Relaxed structures from a DFT study of rutile TiO2 with 1 Sn for Ti in 8 formula units; (110) film clamped to the lattice of SnO2

They can include metastable forms, forms that only their symmetry keeps from distorting, and reference structures, such as a clean host or a free molecule. Many lattices were held, and may come from another functional. Learned potentials proposed many of the starting structures, and made any amorphous part.

A crystal, started in the rutile structure (16 O, 1 Sn and 7 Ti atoms), loosely relaxed in PBEsol while clamped as a (110) film:
24
Lattice="4.4455 4.4418 -0.0019 4.7802 -4.7802 -0.002 -4.6115 0.1678 -6.4208" pbc="T T T"
O 3.197 -1.426 -6.409
O -1.211 -1.409 -6.335
O 1.445 1.252 -6.347
Ti 2.281 -2.168 -4.865
O -0.867 0.914 -4.884
O 0.787 3.708 -4.946
O 3.721 0.771 -4.686
Ti 2.483 2.063 -4.744
O 0.998 -0.942 -4.642
Ti 4.834 -0.323 -3.498
Ti -0.115 0.132 -3.451
O 1.585 -3.308 -3.278
O 3.344 -1.541 -3.288
O 1.382 1.391 -3.197
O 3.098 3.11 -3.235
O 3.977 -3.931 -1.688
O 5.54 -1.077 -1.694
Sn 2.498 -2.463 -1.597
Ti 2.046 2.287 -1.597
O 1.019 -0.984 -1.485
O 3.603 0.875 -1.43
Ti 0.127 -0.124 -0.225
Ti 4.499 0.002 -0.206
O 6.076 -3.319 -0.016

A crystal, started in the rutile structure (SnTi7O16), relaxed in PBEsol while clamped as a (110) film:
{"group": "Cm", "cell": {"a": 14.512, "b": 6.285, "c": 6.76, "beta": 117.73}, "sites": [["O", "2a", 0.1255, 0, 0.9105], ["O", "2a", 0.1265, 0.5, 0.4243], ["O", "2a", 0.1335, 0, 0.314], ["O", "2a", 0.1387, 0.5, 0.8234], ["O", "2a", 0.3661, 0, 0.147], ["O", "2a", 0.3688, 0.5, 0.0645], ["O", "2a", 0.3885, 0.5, 0.6994], ["O", "2a", 0.3895, 0, 0.558], ["O", "4b", 0.0055, 0.3064, 0.0045], ["O", "4b", 0.0129, 0.1986, 0.4956], ["O", "4b", 0.2498, 0.2998, 0.256], ["O", "4b", 0.2571, 0.1938, 0.7338], ["Sn", "2a", 0.3819, 0.5, 0.385], ["Ti", "2a", 0.0254, 0, 0.983], ["Ti", "2a", 0.028, 0.5, 0.5546], ["Ti", "2a", 0.1246, 0.5, 0.1569], ["Ti", "2a", 0.1372, 0, 0.5913], ["Ti", "2a", 0.2727, 0.5, 0.7821], ["Ti", "2a", 0.2746, 0, 0.2822], ["Ti", "2a", 0.3804, 0, 0.8982]]}

A crystal, started in the rutile structure (SnTi7O16), relaxed in r2SCAN+rVV10 while clamped as a (110) film:
{"group": "Cm", "cell": {"a": 14.46, "b": 6.299, "c": 6.722, "beta": 117.69}, "sites": [["O", "2a", 0.1267, 0, 0.9143], ["O", "2a", 0.1281, 0.5, 0.4259], ["O", "2a", 0.1334, 0, 0.3156], ["O", "2a", 0.1371, 0.5, 0.8231], ["O", "2a", 0.3692, 0, 0.153], ["O", "2a", 0.3712, 0.5, 0.0635], ["O", "2a", 0.3877, 0.5, 0.6958], ["O", "2a", 0.388, 0, 0.5607], ["O", "4b", 0.0057, 0.3062, 0.0039], ["O", "4b", 0.0124, 0.1986, 0.496], ["O", "4b", 0.2505, 0.3001, 0.254], ["O", "4b", 0.2571, 0.1939, 0.7364], ["Sn", "2a", 0.3818, 0.5, 0.3817], ["Ti", "2a", 0.024, 0, 0.9833], ["Ti", "2a", 0.026, 0.5, 0.5514], ["Ti", "2a", 0.1257, 0.5, 0.1552], ["Ti", "2a", 0.1366, 0, 0.5945], ["Ti", "2a", 0.2717, 0.5, 0.7794], ["Ti", "2a", 0.2731, 0, 0.2791], ["Ti", "2a", 0.3809, 0, 0.8973]]}

A crystal, started in the rutile structure (SnTi7O16), relaxed in LDA while clamped as a (110) film:
{"group": "Cm", "cell": {"a": 14.409, "b": 6.229, "c": 6.681, "beta": 117.62}, "sites": [["O", "2a", 0.1265, 0, 0.9096], ["O", "2a", 0.1273, 0.5, 0.4267], ["O", "2a", 0.1324, 0, 0.3119], ["O", "2a", 0.1386, 0.5, 0.828], ["O", "2a", 0.3657, 0, 0.1465], ["O", "2a", 0.3697, 0.5, 0.0642], ["O", "2a", 0.388, 0.5, 0.6983], ["O", "2a", 0.389, 0, 0.5614], ["O", "4b", 0.005, 0.3063, 0.003], ["O", "4b", 0.0127, 0.1991, 0.4962], ["O", "4b", 0.2494, 0.3002, 0.2557], ["O", "4b", 0.2565, 0.1939, 0.7326], ["Sn", "2a", 0.3821, 0.5, 0.3838], ["Ti", "2a", 0.0263, 0, 0.9869], ["Ti", "2a", 0.0282, 0.5, 0.5564], ["Ti", "2a", 0.1257, 0.5, 0.1557], ["Ti", "2a", 0.1375, 0, 0.5963], ["Ti", "2a", 0.2727, 0.5, 0.7788], ["Ti", "2a", 0.2742, 0, 0.2803], ["Ti", "2a", 0.3815, 0, 0.8947]]}
